Relaxed structures: Zn(0001) on Sr-ended SrHfO3(101) (orthorhombic perovskite structure)

The metal film is strained to fit the substrate, and the learned potential PET-MAD placed it. DFT then relaxed the substrate's upper half and the film's two nearest planes, with the rest of the film rigid.

The substrate's slab alone (24 Hf, 72 O and 24 Sr atoms), relaxed in r2SCAN+rVV10:
120
Lattice="-8.1563 8.1393 0 -8.1563 -8.1393 0 0 0 31.6809" pbc="T T F"
O -6.122 -6.101 5.5
O -6.122 2.038 5.5
O -10.022 -2.032 5.634
O -10.022 6.107 5.634
O -12.189 -4.011 5.71
O -4.033 -4.011 5.71
O -12.189 -0.052 5.711
O -4.033 -0.052 5.711
Hf -6.05 -4.127 5.914
Hf -10.172 -4.036 5.939
Hf -10.172 -0.028 5.939
Hf -2.015 -0.028 5.939
Hf -14.206 0.064 5.914
Hf -6.05 0.064 5.914
Hf -6.05 4.012 5.914
Hf -10.172 4.103 5.939
O -8.111 -8.092 6.132
O -10.167 -6.102 6.119
O -8.111 -4.111 6.132
O -6.13 -2.032 6.062
O -8.111 0.047 6.132
O -10.167 2.037 6.119
O -8.111 4.029 6.132
O -6.13 6.108 6.062
Sr -12.261 -2.033 7.646
Sr -4.105 -2.033 7.646
Sr -8.143 -2.033 7.68
Sr -8.143 6.106 7.68
Sr -8.049 -6.101 7.774
O -5.843 -4.383 7.849
O -14 0.319 7.849
O -5.844 0.319 7.849
Sr -8.049 2.038 7.774
O -5.843 3.756 7.849
O -10.411 -3.78 7.866
O -10.41 -0.288 7.866
O -2.254 -0.288 7.866
Sr -12.064 2.037 7.86
Sr -3.907 2.037 7.86
O -10.411 4.36 7.866
O -9.921 -6.104 9.518
O -9.921 2.035 9.518
O -13.878 -2.034 9.631
O -5.722 -2.034 9.631
O -8.105 -3.754 9.659
O -8.106 -0.316 9.66
O -8.105 4.385 9.659
O -8.106 7.824 9.66
Hf -10.134 -4.076 9.923
Hf -6.074 -4.074 9.915
Hf -14.231 0.005 9.916
Hf -10.134 0.008 9.923
Hf -6.075 0.005 9.916
Hf -1.977 0.008 9.923
Hf -10.134 4.063 9.923
Hf -6.074 4.066 9.915
O -6.416 -6.104 10.115
O -6.416 2.035 10.115
O -10.372 -2.035 10.237
O -2.215 -2.035 10.237
O -12.185 0.301 10.154
O -4.029 0.302 10.154
O -12.185 3.768 10.154
O -4.029 3.768 10.154
Sr -12.3 -2.034 11.825
Sr -8.174 -2.035 11.783
Sr -4.144 -2.034 11.825
Sr -8.174 6.105 11.783
O -9.904 -4.384 11.933
O -6.29 -3.768 11.94
O -14.447 -0.301 11.94
O -6.291 -0.301 11.94
O -9.904 0.316 11.933
O -1.747 0.316 11.933
O -9.904 3.755 11.933
O -6.29 4.372 11.94
Sr -12.066 2.035 11.977
Sr -3.909 2.035 11.977
Sr -8.016 -6.104 12.051
Sr -8.016 2.035 12.051
O -9.741 -2.034 13.735
O -13.914 2.036 13.694
O -5.757 2.035 13.694
O -9.741 6.105 13.735
O -12.177 -3.692 13.787
O -4.02 -3.692 13.787
O -12.176 -0.376 13.787
O -4.02 -0.376 13.787
Hf -10.142 -4.082 14.013
Hf -6.056 -4.048 14.027
Hf -14.213 -0.021 14.027
Hf -10.142 0.013 14.013
Hf -6.056 -0.021 14.027
Hf -1.986 0.013 14.013
Hf -10.142 4.058 14.013
Hf -6.056 4.092 14.027
O -8.094 -7.766 14.178
O -8.094 -4.441 14.178
O -8.094 0.373 14.178
O -10.564 2.035 14.175
O -2.408 2.035 14.175
O -8.094 3.698 14.178
O -6.368 -2.034 14.372
O -6.368 6.105 14.372
Sr -12.159 -2.034 15.809
Sr -8.392 -2.034 15.838
Sr -4.003 -2.034 15.809
Sr -8.392 6.105 15.838
Sr -12.252 2.036 15.936
Sr -4.096 2.036 15.936
Sr -7.787 -6.104 15.951
O -5.875 -4.416 16.026
O -10.268 -3.737 16.007
O -10.268 -0.331 16.007
O -2.112 -0.331 16.007
O -14.031 0.348 16.026
O -5.875 0.348 16.026
Sr -7.787 2.035 15.951
O -5.875 3.724 16.026
O -10.268 4.402 16.007

The strained film alone (92 Zn atoms), relaxed in r2SCAN+rVV10:
92
Lattice="-8.1563 8.1393 0 -8.1563 -8.1393 0 0 0 31.6809" pbc="T T F"
Zn -6.224 -6.117 18.241
Zn -8.706 -5.763 18.241
Zn -4.806 -3.993 18.241
Zn -7.288 -3.639 18.241
Zn -9.77 -3.285 18.241
Zn -12.253 -2.932 18.241
Zn -3.387 -1.87 18.241
Zn -5.869 -1.516 18.241
Zn -8.352 -1.162 18.241
Zn -10.834 -0.808 18.242
Zn -13.316 -0.454 18.241
Zn -15.799 -0.101 18.241
Zn -1.969 0.253 18.241
Zn -4.451 0.607 18.241
Zn -6.933 0.961 18.241
Zn -9.416 1.315 18.241
Zn -11.898 1.669 18.241
Zn -3.032 2.73 18.241
Zn -5.515 3.084 18.241
Zn -7.997 3.438 18.241
Zn -10.479 3.792 18.241
Zn -6.579 5.562 18.241
Zn -9.061 5.915 18.241
Zn -7.586 -6.731 20.664
Zn -6.167 -4.608 20.664
Zn -8.65 -4.254 20.664
Zn -11.132 -3.9 20.664
Zn -4.749 -2.484 20.664
Zn -7.231 -2.131 20.664
Zn -9.713 -1.777 20.664
Zn -12.196 -1.423 20.664
Zn -14.678 -1.069 20.664
Zn -0.848 -0.715 20.664
Zn -3.33 -0.361 20.664
Zn -5.813 -0.007 20.664
Zn -8.295 0.347 20.664
Zn -10.777 0.7 20.664
Zn -13.26 1.054 20.664
Zn -1.912 1.762 20.664
Zn -4.394 2.116 20.664
Zn -6.877 2.47 20.664
Zn -9.359 2.824 20.664
Zn -11.841 3.178 20.664
Zn -5.458 4.593 20.664
Zn -7.94 4.947 20.664
Zn -10.423 5.301 20.664
Zn -6.257 -6.135 22.974
Zn -8.74 -5.781 22.974
Zn -4.839 -4.012 22.974
Zn -7.321 -3.658 22.974
Zn -9.804 -3.304 22.974
Zn -12.286 -2.95 22.974
Zn -3.42 -1.889 22.974
Zn -5.903 -1.535 22.974
Zn -8.385 -1.181 22.974
Zn -10.867 -0.827 22.974
Zn -13.35 -0.473 22.974
Zn -15.832 -0.119 22.974
Zn -2.002 0.235 22.974
Zn -4.484 0.588 22.974
Zn -6.967 0.942 22.974
Zn -9.449 1.296 22.974
Zn -11.931 1.65 22.974
Zn -3.066 2.712 22.974
Zn -5.548 3.066 22.974
Zn -8.03 3.419 22.974
Zn -10.513 3.773 22.974
Zn -6.612 5.543 22.974
Zn -9.094 5.897 22.974
Zn -7.558 -6.725 25.344
Zn -6.139 -4.602 25.344
Zn -8.621 -4.248 25.344
Zn -11.104 -3.894 25.344
Zn -4.721 -2.479 25.344
Zn -7.203 -2.125 25.344
Zn -9.685 -1.771 25.344
Zn -12.168 -1.417 25.344
Zn -14.65 -1.063 25.344
Zn -0.82 -0.709 25.344
Zn -3.302 -0.355 25.344
Zn -5.785 -0.002 25.344
Zn -8.267 0.352 25.344
Zn -10.749 0.706 25.344
Zn -13.232 1.06 25.344
Zn -1.884 1.768 25.344
Zn -4.366 2.122 25.344
Zn -6.848 2.476 25.344
Zn -9.331 2.83 25.344
Zn -11.813 3.183 25.344
Zn -5.43 4.599 25.344
Zn -7.912 4.953 25.344
Zn -10.395 5.307 25.344
